Relaxed point defects in InSb3Ga3As (R3m)

Each is one defect in a periodic cell, named by the atoms that it adds and removes. Nearby atoms may have rearranged, and its site needn't be the most stable one. Unless it was free, the lattice is the bulk crystal's, which may come from another functional.

One As vacancy (As6Ga21In7Sb21, charge -3), relaxed in r2SCAN+rVV10:
55
Lattice="-10.7802 -3.7344 0 -8.6241 7.4687 0 -2.156 -1.2448 -14.0852" pbc="T T T"
In -12.933 3.194 -14.057
Sb -6.431 -1.29 -11.47
Sb -10.789 6.198 -11.434
Sb -15.101 -1.272 -11.266
Sb -10.779 -1.267 -11.276
Sb -17.223 2.48 -11.27
Sb -12.936 2.465 -11.256
Sb -8.633 2.478 -11.282
Ga -10.799 -3.777 -10.426
Ga -4.306 -0.06 -10.429
Ga -17.247 0.001 -10.361
Ga -12.929 -0.003 -10.382
Ga -8.554 -0.03 -10.449
Ga -15.052 3.775 -10.363
Ga -10.793 3.774 -10.377
Sb -10.799 -3.742 -7.759
Sb -8.614 -0.004 -7.768
Sb -4.331 -0.008 -7.757
Sb -12.935 0.014 -7.743
Sb -15.097 3.752 -7.708
Sb -10.783 3.762 -7.714
Sb -6.503 3.757 -7.687
Ga -12.943 -2.464 -6.877
Ga -8.639 -2.476 -6.835
Ga -15.082 1.261 -6.825
Ga -10.757 1.265 -6.84
Ga -6.467 1.263 -6.813
Ga -12.932 5.008 -6.751
Ga -8.654 5.025 -6.72
Sb -12.95 -2.485 -4.255
Sb -8.657 -2.492 -4.199
Sb -15.073 1.28 -4.179
Sb -10.779 1.273 -4.182
Sb -6.495 1.276 -4.156
Sb -12.839 5.085 -4.098
Sb -8.771 5.095 -4.054
Ga -6.48 -1.256 -3.305
Ga -10.82 -1.218 -3.297
Ga -17.258 2.474 -3.295
Ga -4.274 2.519 -3.299
Ga -12.913 2.576 -3.248
Ga -8.642 2.577 -3.248
Ga -10.803 6.531 -2.681
As -6.524 -1.229 -0.853
As -4.242 2.276 -0.853
As -10.822 -1.447 -0.849
As -17.206 2.42 -0.849
As -12.78 2.567 -0.79
As -8.795 2.597 -0.794
In -3.949 -0.502 -0.4
In -8.966 6.978 -0.324
In -12.921 -0.01 -0.062
In -6.43 3.613 -0.075
In -15.055 3.715 -0.055
In -8.737 0.017 -0.044

One As vacancy (As6Ga21In7Sb21, charge +1), relaxed in r2SCAN+rVV10:
55
Lattice="-10.7802 -3.7344 0 -8.6241 7.4687 0 -2.156 -1.2448 -14.0852" pbc="T T T"
In -10.831 -1.223 -14.064
In -15.051 -1.176 -14.046
Sb -6.442 -1.271 -11.315
Sb -10.811 -1.236 -11.256
Sb -12.96 2.516 -11.281
Sb -8.637 2.489 -11.261
Sb -10.836 6.184 -11.327
Sb -15.121 -1.247 -11.226
Sb -17.247 2.487 -11.248
Ga -10.798 -3.735 -10.45
Ga -12.964 0.02 -10.382
Ga -8.614 0 -10.433
Ga -4.311 -0.006 -10.372
Ga -10.797 3.734 -10.375
Ga -17.271 0.018 -10.338
Ga -15.081 3.763 -10.341
Sb -10.802 -3.751 -7.772
Sb -8.605 -0.024 -7.768
Sb -12.947 -0.007 -7.726
Sb -4.321 -0.001 -7.725
Sb -15.079 3.734 -7.681
Sb -10.796 3.725 -7.724
Sb -6.489 3.744 -7.679
Ga -8.629 -2.489 -6.863
Ga -10.767 1.23 -6.884
Ga -12.932 -2.503 -6.848
Ga -15.084 1.249 -6.827
Ga -6.468 1.252 -6.836
Ga -12.9 5.016 -6.799
Ga -8.663 5.008 -6.826
Sb -12.935 -2.54 -4.16
Sb -8.634 -2.505 -4.206
Sb -15.074 1.229 -4.184
Sb -10.778 1.234 -4.235
Sb -6.464 1.241 -4.194
Sb -12.928 4.99 -4.118
Sb -8.655 4.985 -4.14
Ga -10.789 -1.233 -3.329
Ga -6.482 -1.234 -3.298
Ga -17.235 2.479 -3.314
Ga -12.915 2.49 -3.312
Ga -8.619 2.483 -3.329
Ga -4.29 2.486 -3.307
Ga -10.772 6.236 -3.045
As -10.816 -1.28 -0.888
As -6.421 -1.156 -0.86
As -17.28 2.434 -0.878
As -8.687 2.547 -0.891
As -4.217 2.454 -0.869
As -12.912 2.585 -0.874
In -4.022 -0.135 -0.113
In -10.786 4.006 -0.073
In -8.836 7.319 -0.125
In -6.44 3.653 -0.003
In -15.142 3.795 -0.005

One As vacancy (As6Ga21In7Sb21, charge -1), relaxed in r2SCAN+rVV10:
55
Lattice="-10.7802 -3.7344 0 -8.6241 7.4687 0 -2.156 -1.2448 -14.0852" pbc="T T T"
In -13.293 2.969 -14.082
Sb -10.882 6.167 -11.564
Sb -15.114 -1.281 -11.253
Sb -6.494 -1.274 -11.261
Sb -10.817 -1.243 -11.265
Sb -17.236 2.487 -11.252
Sb -12.981 2.478 -11.261
Sb -8.655 2.48 -11.272
Ga -10.848 -3.784 -10.526
Ga -4.301 -0.051 -10.409
Ga -17.257 -0.005 -10.387
Ga -12.966 0.001 -10.373
Ga -8.634 0.004 -10.381
Ga -10.825 3.779 -10.432
Ga -15.066 3.761 -10.266
Sb -10.796 -3.743 -7.837
Sb -10.785 3.761 -7.755
Sb -12.927 0 -7.728
Sb -8.612 -0.005 -7.728
Sb -4.298 -0.009 -7.734
Sb -6.46 3.747 -7.73
Sb -15.038 3.759 -7.605
Ga -12.91 -2.488 -6.866
Ga -10.759 1.275 -6.864
Ga -8.62 5.012 -6.877
Ga -8.626 -2.493 -6.843
Ga -15.064 1.243 -6.813
Ga -6.447 1.266 -6.832
Ga -12.839 5.047 -6.667
Sb -12.866 -2.477 -4.218
Sb -8.592 -2.493 -4.193
Sb -15.01 1.224 -4.173
Sb -10.751 1.309 -4.215
Sb -6.444 1.271 -4.171
Sb -8.578 5.01 -4.226
Sb -12.741 5.111 -3.953
Ga -10.738 -1.162 -3.338
Ga -6.423 -1.219 -3.273
Ga -17.169 2.464 -3.326
Ga -4.235 2.463 -3.251
Ga -12.893 2.555 -3.261
Ga -8.6 2.553 -3.283
Ga -10.428 6.425 -2.902
As -10.791 -1.278 -0.899
As -17.302 2.373 -0.884
As -6.551 -1.171 -0.828
As -4.248 2.179 -0.806
As -13.029 2.481 -0.82
As -8.866 2.701 -0.841
In -8.975 7.241 -0.541
In -4.061 -0.538 -0.001
In -12.965 -0.06 -0.012
In -8.738 0.149 0.001
In -6.461 3.574 -0.038
In -15.223 3.763 -0.02

One As vacancy (As6Ga21In7Sb21, charge -2, atomic moments summing to 0.5 μB), loosely relaxed in r2SCAN+rVV10:
55
Lattice="-10.7802 -3.7344 0 -8.6241 7.4687 0 -2.156 -1.2448 -14.0852" pbc="T T T"
Sb -10.832 6.185 -11.481
Sb -6.457 -1.28 -11.398
Sb -15.107 -1.274 -11.259
Sb -10.796 -1.254 -11.269
Sb -17.231 2.484 -11.264
Sb -12.953 2.471 -11.261
Sb -8.64 2.477 -11.278
Ga -10.819 -3.778 -10.471
Ga -4.309 -0.053 -10.418
Ga -17.252 0 -10.37
Ga -12.947 0 -10.374
Ga -8.587 -0.017 -10.419
Ga -10.803 3.772 -10.404
Ga -15.058 3.775 -10.333
Sb -10.798 -3.746 -7.793
Sb -8.614 -0.006 -7.751
Sb -12.933 0.004 -7.73
Sb -4.315 -0.009 -7.745
Sb -6.484 3.749 -7.704
Sb -15.071 3.755 -7.672
Sb -10.783 3.759 -7.735
Ga -12.926 -2.48 -6.864
Ga -8.632 -2.486 -6.843
Ga -15.077 1.255 -6.823
Ga -10.76 1.268 -6.849
Ga -6.459 1.26 -6.822
Ga -8.638 5.017 -6.785
Ga -12.891 5.023 -6.717
Sb -12.913 -2.491 -4.225
Sb -8.635 -2.493 -4.201
Sb -15.057 1.252 -4.178
Sb -10.768 1.288 -4.195
Sb -6.476 1.276 -4.164
Sb -8.712 5.071 -4.122
Sb -12.811 5.09 -4.036
Ga -10.785 -1.194 -3.31
Ga -6.466 -1.24 -3.295
Ga -17.233 2.47 -3.312
Ga -4.257 2.491 -3.281
Ga -12.916 2.559 -3.259
Ga -8.624 2.573 -3.272
Ga -10.664 6.479 -2.719
As -10.789 -1.366 -0.865
As -17.243 2.399 -0.868
As -6.524 -1.194 -0.848
As -4.234 2.237 -0.837
As -12.893 2.528 -0.808
As -8.812 2.651 -0.821
In -8.968 7.11 -0.403
In -3.961 -0.523 -0.248
In -6.433 3.599 -0.055
In -12.929 -0.034 -0.038
In -8.723 0.086 -0.021
In -15.13 3.746 -0.041
In -10.941 4.315 -0.001

One Sb vacancy (As7Ga21In7Sb20, charge -3), relaxed in r2SCAN+rVV10:
55
Lattice="-10.7802 -3.7344 0 -8.6241 7.4687 0 -2.156 -1.2448 -14.0852" pbc="T T T"
In -6.479 -1.264 -14.061
In -15.051 -1.215 -14.046
In -10.825 -1.203 -14.036
In -17.271 2.477 -14.05
In -12.922 2.575 -14.013
In -8.619 2.581 -14.017
In -12.969 -4.75 -13.373
Sb -14.981 -1.5 -11.226
Sb -10.823 -1.492 -11.216
Sb -6.494 -1.213 -11.237
Sb -17.255 2.391 -11.231
Sb -12.785 2.627 -11.175
Sb -8.843 2.659 -11.179
Ga -3.835 -0.609 -10.792
Ga -19.872 3.122 -10.697
Ga -17.205 -0.155 -10.455
Ga -12.895 -0.003 -10.423
Ga -8.746 0.024 -10.413
Ga -15.1 3.718 -10.433
Ga -10.817 4.636 -10.336
Sb -4.257 -0.076 -7.963
Sb -10.801 -3.794 -7.92
Sb -6.468 3.712 -7.763
Sb -12.933 -0.031 -7.736
Sb -8.621 -0.017 -7.748
Sb -15.067 3.726 -7.744
Sb -10.78 3.754 -7.741
Ga -12.928 -2.568 -6.902
Ga -8.654 -2.545 -6.908
Ga -6.383 1.206 -6.933
Ga -10.772 1.259 -6.864
Ga -15.085 1.242 -6.84
Ga -12.904 5.019 -6.804
Ga -8.622 5.004 -6.821
Sb -12.943 -2.498 -4.227
Sb -8.646 -2.494 -4.237
Sb -6.446 1.235 -4.246
Sb -15.12 1.27 -4.166
Sb -10.773 1.255 -4.211
Sb -12.932 5 -4.154
Sb -8.616 5.002 -4.166
Ga -10.782 -1.231 -3.307
Ga -6.483 -1.233 -3.303
Ga -12.921 2.505 -3.296
Ga -8.594 2.504 -3.311
Ga -4.3 2.509 -3.291
Ga -17.268 2.542 -3.193
Ga -10.76 6.258 -3.207
As -10.787 -1.268 -0.865
As -6.509 -1.239 -0.861
As -8.613 2.524 -0.856
As -12.919 2.523 -0.849
As -4.324 2.513 -0.833
As -10.681 6.328 -0.758
As -17.388 2.604 -0.74

One Sb vacancy (As7Ga21In7Sb20, charge +1), relaxed in r2SCAN+rVV10:
55
Lattice="-10.7802 -3.7344 0 -8.6241 7.4687 0 -2.156 -1.2448 -14.0852" pbc="T T T"
In -10.817 -1.265 -14.074
In -15.105 -1.293 -14.017
In -17.309 2.455 -14
In -8.668 2.461 -14.041
Sb -10.783 6.2 -11.364
Sb -10.759 -1.258 -11.262
Sb -6.429 -1.26 -11.27
Sb -12.929 2.52 -11.269
Sb -15.065 -1.278 -11.209
Sb -17.165 2.522 -11.161
Sb -8.626 2.507 -11.214
Ga -10.767 -3.749 -10.413
Ga -17.206 0.012 -10.391
Ga -12.903 0.031 -10.425
Ga -8.58 0.008 -10.401
Ga -10.787 3.781 -10.35
Ga -4.26 -0.045 -10.349
Ga -14.976 3.806 -10.194
Sb -10.744 -3.734 -7.758
Sb -8.569 0.028 -7.75
Sb -12.885 0.055 -7.785
Sb -6.365 3.76 -7.758
Sb -4.221 -0.056 -7.677
Sb -10.763 3.818 -7.677
Sb -14.85 3.893 -7.472
Ga -8.555 -2.464 -6.9
Ga -12.887 -2.405 -6.915
Ga -15.007 1.334 -6.889
Ga -10.727 1.308 -6.937
Ga -6.365 1.265 -6.917
Ga -8.52 4.968 -6.897
Ga -12.575 5.176 -6.187
Sb -13.014 -2.531 -4.282
Sb -10.781 1.248 -4.278
Sb -6.448 1.29 -4.256
Sb -8.68 4.952 -4.267
Sb -8.724 -2.498 -4.25
Sb -15.162 1.234 -4.239
Ga -11.148 6.005 -3.859
Ga -10.9 -1.259 -3.325
Ga -17.317 2.494 -3.288
Ga -8.634 2.489 -3.312
Ga -4.294 2.473 -3.264
Ga -6.844 -1.041 -3.182
Ga -12.968 2.099 -3.159
As -10.922 6.139 -1.264
As -10.823 -1.272 -0.898
As -17.305 2.456 -0.853
As -8.666 2.462 -0.872
As -6.462 -1.291 -0.838
As -12.968 2.476 -0.793
As -4.34 2.476 -0.833
In -8.773 7.398 -0.155
In -4.252 -0.041 -0.033
In -10.792 3.809 -0.031

One Sb vacancy (As7Ga21In7Sb20, charge -1), relaxed in r2SCAN+rVV10:
55
Lattice="-10.7802 -3.7344 0 -8.6241 7.4687 0 -2.156 -1.2448 -14.0852" pbc="T T T"
In -15.006 -1.26 -14.004
In -6.421 -1.232 -14.034
In -12.875 2.575 -14.037
In -8.574 2.55 -14.041
In -12.581 -4.784 -13.518
Sb -10.783 -1.286 -11.295
Sb -17.266 2.334 -11.291
Sb -14.997 -1.611 -11.184
Sb -6.515 -1.179 -11.212
Sb -13.025 2.5 -11.214
Sb -8.906 2.728 -11.216
Ga -11.116 -4.006 -10.997
Ga -3.962 -0.658 -10.379
Ga -17.241 -0.199 -10.418
Ga -12.954 -0.073 -10.373
Ga -8.728 0.145 -10.367
Ga -15.219 3.756 -10.388
Ga -11.197 4.299 -10.345
Sb -10.921 -3.818 -8.093
Sb -4.331 -0.064 -7.754
Sb -6.519 3.713 -7.752
Sb -12.976 -0.04 -7.714
Sb -8.675 0.001 -7.736
Sb -15.105 3.73 -7.718
Sb -10.863 3.747 -7.722
Ga -8.729 -2.551 -7.008
Ga -12.93 -2.56 -6.883
Ga -6.479 1.234 -6.872
Ga -8.688 5.025 -6.898
Ga -15.131 1.236 -6.843
Ga -10.827 1.243 -6.85
Ga -12.943 5.005 -6.693
Sb -8.635 -2.501 -4.31
Sb -12.912 -2.498 -4.204
Sb -10.762 1.24 -4.199
Sb -6.442 1.237 -4.218
Sb -15.09 1.262 -4.182
Sb -8.621 5.018 -4.222
Sb -12.877 5.004 -4.047
Ga -8.59 2.526 -3.36
Ga -10.74 -1.255 -3.309
Ga -6.465 -1.241 -3.313
Ga -17.246 2.535 -3.304
Ga -12.9 2.483 -3.285
Ga -4.284 2.509 -3.3
Ga -10.67 6.299 -3.115
As -6.45 -1.23 -0.859
As -8.578 2.571 -0.908
As -10.708 -1.261 -0.844
As -17.213 2.543 -0.844
As -12.838 2.472 -0.844
As -4.272 2.511 -0.84
As -10.562 6.377 -0.614
In -8.599 0.104 -0.018
In -14.997 3.723 -0.014

One Sb vacancy (As7Ga21In7Sb20, charge +2, atomic moments summing to 0.4 μB), loosely relaxed in r2SCAN+rVV10:
55
Lattice="-10.7802 -3.7344 0 -8.6241 7.4687 0 -2.156 -1.2448 -14.0852" pbc="T T T"
In -6.455 -1.213 -14.069
In -12.889 2.478 -14.062
In -15.079 -1.248 -14.042
In -17.289 2.469 -14.045
In -8.628 2.494 -14.046
Sb -10.775 -1.262 -11.268
Sb -6.477 -1.256 -11.253
Sb -10.793 6.214 -11.268
Sb -15.097 -1.245 -11.237
Sb -17.252 2.485 -11.232
Sb -12.941 2.488 -11.243
Sb -8.636 2.492 -11.232
Ga -10.784 -3.732 -10.393
Ga -17.246 0.004 -10.382
Ga -12.921 0.001 -10.408
Ga -8.62 0.008 -10.394
Ga -4.311 -0.005 -10.398
Ga -15.08 3.748 -10.363
Ga -10.787 3.752 -10.37
Sb -12.929 -0.007 -7.764
Sb -8.625 0.007 -7.752
Sb -10.782 -3.733 -7.749
Sb -4.313 0.004 -7.737
Sb -15.09 3.74 -7.696
Sb -10.771 3.745 -7.709
Sb -6.455 3.737 -7.745
Ga -12.925 -2.479 -6.897
Ga -8.624 -2.462 -6.886
Ga -15.061 1.245 -6.893
Ga -10.779 1.253 -6.903
Ga -6.463 1.261 -6.899
Ga -12.916 5.005 -6.882
Ga -8.592 4.998 -6.888
Sb -12.98 -2.455 -4.259
Sb -10.739 1.256 -4.258
Sb -6.424 1.283 -4.256
Sb -8.591 4.921 -4.251
Sb -8.669 -2.499 -4.248
Sb -15.115 1.261 -4.247
Ga -10.823 -1.232 -3.309
Ga -17.256 2.505 -3.288
Ga -8.591 2.464 -3.287
Ga -4.3 2.51 -3.266
Ga -10.597 6.317 -3.298
Ga -6.702 -1.097 -3.238
Ga -12.92 2.134 -3.176
As -6.426 -1.282 -0.865
As -10.793 -1.247 -0.882
As -17.282 2.479 -0.862
As -8.603 2.459 -0.864
As -10.826 6.187 -0.905
As -12.936 2.515 -0.819
As -4.311 2.512 -0.846
In -8.618 -0.025 -0.001
In -0.029 0.004 -0.011

One Sb vacancy (As7Ga21In7Sb20, charge -2, atomic moments summing to 0.6 μB), relaxed in r2SCAN+rVV10:
55
Lattice="-10.7802 -3.7344 0 -8.6241 7.4687 0 -2.156 -1.2448 -14.0852" pbc="T T T"
In -10.793 -1.181 -14.051
In -17.217 2.479 -14.063
In -15.037 -1.245 -14.031
In -6.461 -1.247 -14.049
In -12.91 2.561 -14.02
In -8.601 2.564 -14.036
In -12.8 -4.805 -13.504
Sb -14.984 -1.551 -11.209
Sb -10.796 -1.442 -11.238
Sb -6.501 -1.199 -11.225
Sb -17.272 2.368 -11.249
Sb -12.886 2.578 -11.188
Sb -8.866 2.698 -11.205
Ga -11.274 -4.269 -10.823
Ga -3.911 -0.603 -10.536
Ga -17.219 -0.174 -10.435
Ga -12.905 -0.041 -10.408
Ga -8.745 0.073 -10.397
Ga -15.16 3.73 -10.408
Ga -10.989 4.514 -10.376
Sb -10.844 -3.797 -7.987
Sb -4.288 -0.054 -7.837
Sb -6.483 3.72 -7.756
Sb -12.946 -0.029 -7.733
Sb -8.639 0 -7.746
Sb -15.078 3.738 -7.729
Sb -10.806 3.773 -7.748
Ga -12.913 -2.552 -6.883
Ga -8.682 -2.537 -6.948
Ga -6.431 1.233 -6.891
Ga -10.794 1.267 -6.874
Ga -8.642 5.023 -6.853
Ga -15.096 1.246 -6.847
Ga -12.912 5.015 -6.753
Sb -8.636 -2.495 -4.267
Sb -12.924 -2.492 -4.209
Sb -6.449 1.237 -4.224
Sb -15.097 1.263 -4.18
Sb -10.767 1.255 -4.216
Sb -8.615 5.008 -4.191
Sb -12.905 5.001 -4.106
Ga -10.756 -1.234 -3.31
Ga -6.471 -1.237 -3.305
Ga -17.248 2.535 -3.257
Ga -12.908 2.495 -3.289
Ga -8.597 2.516 -3.323
Ga -4.295 2.508 -3.297
Ga -10.719 6.278 -3.177
As -10.751 -1.263 -0.857
As -6.485 -1.238 -0.86
As -8.602 2.538 -0.871
As -12.889 2.492 -0.844
As -4.305 2.509 -0.84
As -17.296 2.569 -0.804
As -10.653 6.333 -0.707

One Sb vacancy (As7Ga21In7Sb20, charge -4, atomic moments summing to 0.6 μB), relaxed in r2SCAN+rVV10:
55
Lattice="-10.7802 -3.7344 0 -8.6241 7.4687 0 -2.156 -1.2448 -14.0852" pbc="T T T"
In -6.467 -1.282 -14.032
In -15.038 -1.237 -14.037
In -10.834 -1.22 -14.02
In -17.284 2.461 -14.032
In -12.944 2.561 -14.015
In -8.596 2.552 -14.013
In -2.175 -1.163 -13.313
Sb -15.013 -1.443 -11.218
Sb -10.786 -1.449 -11.198
Sb -6.41 -1.207 -11.206
Sb -17.351 2.468 -11.21
Sb -12.825 2.597 -11.188
Sb -8.778 2.611 -11.187
Ga -11.394 -4.238 -10.657
Ga -3.72 -0.494 -10.702
Ga -10.806 4.637 -10.56
Ga -17.203 -0.08 -10.458
Ga -15.125 3.715 -10.458
Ga -12.895 0.007 -10.45
Ga -8.667 0.017 -10.422
Sb -10.797 -3.768 -7.885
Sb -4.278 -0.036 -7.907
Sb -10.778 3.759 -7.858
Sb -12.927 -0.029 -7.752
Sb -15.075 3.735 -7.759
Sb -6.478 3.716 -7.761
Sb -8.624 -0.008 -7.741
Ga -12.926 -2.551 -6.875
Ga -8.652 -2.528 -6.885
Ga -15.083 1.244 -6.867
Ga -6.404 1.217 -6.887
Ga -10.778 1.298 -6.879
Ga -12.884 5.01 -6.853
Ga -8.648 5 -6.851
Sb -12.934 -2.491 -4.207
Sb -8.644 -2.494 -4.214
Sb -10.78 1.242 -4.213
Sb -6.463 1.239 -4.21
Sb -15.108 1.256 -4.194
Sb -12.932 4.987 -4.194
Sb -8.627 4.989 -4.19
Ga -10.778 -1.231 -3.252
Ga -6.472 -1.245 -3.292
Ga -12.924 2.504 -3.297
Ga -8.618 2.504 -3.288
Ga -4.299 2.503 -3.285
Ga -17.257 2.514 -3.223
Ga -10.771 6.244 -3.229
As -10.781 -1.338 -0.812
As -6.504 -1.249 -0.847
As -12.933 2.502 -0.849
As -8.621 2.516 -0.839
As -4.309 2.487 -0.834
As -17.369 2.56 -0.777
As -10.694 6.302 -0.787

One Ga vacancy (As7Ga20In7Sb21, charge -3), relaxed in r2SCAN+rVV10:
55
Lattice="-10.7802 -3.7344 0 -8.6241 7.4687 0 -2.156 -1.2448 -14.0852" pbc="T T T"
In -8.618 2.491 -14.061
In -10.757 -1.254 -14.046
In -15.099 -1.217 -14.044
In -10.808 6.209 -14.043
In -6.471 -1.221 -13.885
In -17.272 2.482 -13.929
In -12.916 2.482 -13.92
Sb -15.084 -1.254 -11.218
Sb -10.772 -1.278 -11.218
Sb -8.615 2.471 -11.235
Sb -10.822 6.189 -11.213
Sb -6.481 -1.616 -11.092
Sb -17.011 2.634 -11.133
Sb -13.203 2.619 -11.127
Ga -10.717 -3.822 -10.447
Ga -8.499 -0.051 -10.441
Ga -4.438 -0.046 -10.438
Ga -17.249 0.106 -10.448
Ga -12.899 0.097 -10.443
Ga -10.861 3.643 -10.446
Sb -15.101 3.753 -8.076
Sb -10.759 -3.72 -7.764
Sb -12.965 0.016 -7.76
Sb -8.631 -0.016 -7.758
Sb -4.313 -0.024 -7.757
Sb -10.806 3.75 -7.765
Sb -6.44 3.753 -7.764
Ga -12.929 -2.478 -6.884
Ga -8.512 -2.529 -6.89
Ga -10.776 1.262 -6.885
Ga -6.461 1.26 -6.886
Ga -15.08 1.397 -6.894
Ga -13.04 4.929 -6.889
Ga -8.613 4.989 -6.889
Sb -12.937 -2.497 -4.22
Sb -8.623 -2.49 -4.225
Sb -15.093 1.243 -4.231
Sb -10.791 1.246 -4.218
Sb -6.469 1.235 -4.221
Sb -12.942 4.977 -4.225
Sb -8.635 4.978 -4.222
Ga -10.768 -1.238 -3.31
Ga -6.459 -1.244 -3.286
Ga -17.239 2.497 -3.314
Ga -12.941 2.503 -3.289
Ga -8.619 2.496 -3.312
Ga -4.304 2.5 -3.31
Ga -10.783 6.228 -3.288
As -10.788 -1.249 -0.858
As -17.258 2.493 -0.869
As -8.634 2.482 -0.866
As -4.309 2.47 -0.861
As -6.443 -1.261 -0.841
As -12.94 2.518 -0.843
As -10.822 6.206 -0.84

One Ga vacancy (As7Ga20In7Sb21, charge -2, atomic moments summing to 0.6 μB), relaxed in r2SCAN+rVV10:
55
Lattice="-10.7802 -3.7344 0 -8.6241 7.4687 0 -2.156 -1.2448 -14.0852" pbc="T T T"
In -15.092 -1.214 -14.064
In -10.765 -1.242 -14.056
In -8.621 2.496 -14.073
In -10.8 6.217 -14.058
In -12.938 2.51 -13.961
In -6.472 -1.22 -13.946
In -17.276 2.494 -13.934
Sb -6.452 -1.609 -11.154
Sb -15.127 -1.257 -11.231
Sb -10.812 -1.244 -11.222
Sb -8.597 2.437 -11.242
Sb -10.794 6.183 -11.228
Sb -17.011 2.674 -11.136
Sb -13.179 2.653 -11.146
Ga -10.731 -3.802 -10.429
Ga -8.532 -0.098 -10.41
Ga -4.401 -0.073 -10.415
Ga -17.27 0.121 -10.419
Ga -12.976 0.091 -10.393
Ga -10.838 3.641 -10.421
Sb -15.079 3.73 -8.085
Sb -10.756 -3.724 -7.759
Sb -10.794 3.744 -7.754
Sb -6.434 3.753 -7.75
Sb -12.968 0.018 -7.734
Sb -8.614 -0.033 -7.747
Sb -4.308 -0.032 -7.748
Ga -8.507 -2.552 -6.89
Ga -12.928 -2.487 -6.874
Ga -10.769 1.253 -6.881
Ga -6.454 1.254 -6.873
Ga -15.087 1.395 -6.864
Ga -13.035 4.914 -6.881
Ga -8.609 4.983 -6.878
Sb -12.935 -2.496 -4.218
Sb -8.615 -2.498 -4.229
Sb -15.092 1.24 -4.212
Sb -10.785 1.243 -4.218
Sb -6.474 1.236 -4.212
Sb -12.942 4.973 -4.223
Sb -8.631 4.979 -4.22
Ga -10.762 -1.242 -3.321
Ga -6.46 -1.246 -3.292
Ga -17.239 2.497 -3.312
Ga -12.935 2.501 -3.292
Ga -8.624 2.501 -3.308
Ga -4.306 2.494 -3.315
Ga -10.783 6.226 -3.304
As -10.784 -1.246 -0.868
As -17.254 2.496 -0.867
As -8.645 2.495 -0.857
As -4.309 2.48 -0.866
As -10.813 6.224 -0.859
As -6.455 -1.255 -0.846
As -12.951 2.522 -0.845

One In vacancy (As7Ga21In6Sb21, charge -3), relaxed in r2SCAN+rVV10:
55
Lattice="-10.7802 -3.7344 0 -8.6241 7.4687 0 -2.156 -1.2448 -14.0852" pbc="T T T"
Sb -10.793 6.228 -11.63
Sb -15.1 -1.271 -11.282
Sb -10.785 -1.276 -11.281
Sb -6.455 -1.231 -11.288
Sb -17.273 2.497 -11.283
Sb -12.915 2.498 -11.285
Sb -8.663 2.505 -11.283
Ga -10.894 -3.799 -10.423
Ga -4.194 -0.054 -10.423
Ga -17.249 0.005 -10.404
Ga -12.931 0.008 -10.404
Ga -8.624 0.013 -10.409
Ga -15.083 3.745 -10.407
Ga -10.779 3.888 -10.418
Sb -10.788 -3.74 -7.754
Sb -4.312 -0.003 -7.753
Sb -10.782 3.734 -7.751
Sb -12.937 -0.005 -7.737
Sb -8.628 -0.004 -7.743
Sb -15.096 3.736 -7.738
Sb -6.478 3.735 -7.735
Ga -12.928 -2.488 -6.811
Ga -8.626 -2.486 -6.815
Ga -6.457 1.249 -6.823
Ga -15.085 1.255 -6.822
Ga -10.772 1.258 -6.822
Ga -12.92 4.992 -6.82
Ga -8.629 4.993 -6.805
Sb -12.916 -2.507 -4.165
Sb -8.657 -2.513 -4.167
Sb -15.104 1.245 -4.174
Sb -10.774 1.211 -4.171
Sb -6.47 1.237 -4.172
Sb -12.925 4.98 -4.173
Sb -8.626 5.002 -4.158
Ga -6.479 -1.261 -3.282
Ga -12.919 2.489 -3.287
Ga -8.626 2.512 -3.281
Ga -4.286 2.49 -3.276
Ga -17.229 2.485 -3.163
Ga -10.782 6.228 -3.162
Ga -10.775 -1.24 -3.142
As -6.499 -1.265 -0.833
As -12.922 2.483 -0.839
As -8.626 2.501 -0.834
As -4.315 2.487 -0.828
As -17.525 2.656 -0.757
As -10.531 6.411 -0.75
As -10.78 -1.601 -0.727
In -12.798 -0.059 -0.067
In -4.241 -0.074 -0.072
In -8.758 -0.039 -0.065
In -15.191 3.645 -0.067
In -10.785 3.892 -0.071
In -6.449 3.879 -0.069

One interstitial As atom (As8Ga21In7Sb21, charge +1), loosely relaxed in r2SCAN+rVV10:
57
Lattice="-10.7802 -3.7344 0 -8.6241 7.4687 0 -2.156 -1.2448 -14.0852" pbc="T T T"
In -12.986 2.538 -13.999
As -15.611 3.956 -12.103
Sb -6.619 -0.987 -11.402
Sb -17.589 2.363 -11.411
Sb -15.025 -1.325 -11.277
Sb -10.728 -1.338 -11.327
Sb -8.446 2.516 -11.29
Sb -10.847 6.175 -11.279
Sb -12.485 2.253 -11.223
Ga -10.908 -3.735 -10.342
Ga -12.834 -0.2 -10.343
Ga -4.34 -0.098 -10.335
Ga -17.067 -0.008 -10.338
Ga -8.751 0.087 -10.334
Ga -10.534 3.744 -10.338
Ga -14.438 3.492 -10.123
Sb -10.803 -3.761 -7.729
Sb -12.906 -0.038 -7.719
Sb -8.633 0.023 -7.722
Sb -4.322 -0.011 -7.707
Sb -10.756 3.72 -7.724
Sb -6.442 3.745 -7.713
Sb -15.057 3.739 -7.644
Ga -8.651 -2.467 -6.911
Ga -12.931 -2.502 -6.827
Ga -15.041 1.225 -6.843
Ga -10.776 1.254 -6.821
Ga -6.458 1.264 -6.846
Ga -12.872 4.996 -6.806
Ga -8.613 4.97 -6.845
Sb -8.645 -2.496 -4.272
Sb -12.95 -2.497 -4.201
Sb -15.084 1.271 -4.219
Sb -10.793 1.252 -4.188
Sb -6.489 1.257 -4.215
Sb -12.938 4.982 -4.184
Sb -8.665 4.966 -4.224
Ga -10.783 -1.238 -3.36
Ga -6.492 -1.236 -3.387
Ga -17.283 2.486 -3.424
Ga -4.317 2.525 -3.401
Ga -12.924 2.51 -3.294
Ga -8.628 2.504 -3.314
Ga -10.785 6.236 -3.302
As -6.517 -1.25 -0.951
As -17.38 2.461 -0.991
As -4.34 2.594 -0.971
As -10.798 -1.232 -0.912
As -8.678 2.523 -0.871
As -10.826 6.247 -0.855
As -12.964 2.506 -0.845
In -4.368 0.123 -0.17
In -15.232 3.681 -0.172
In -8.637 0.026 -0.068
In -10.818 -3.698 -0.018
In -12.939 0.014 -0.016
In -6.503 3.753 -0.024
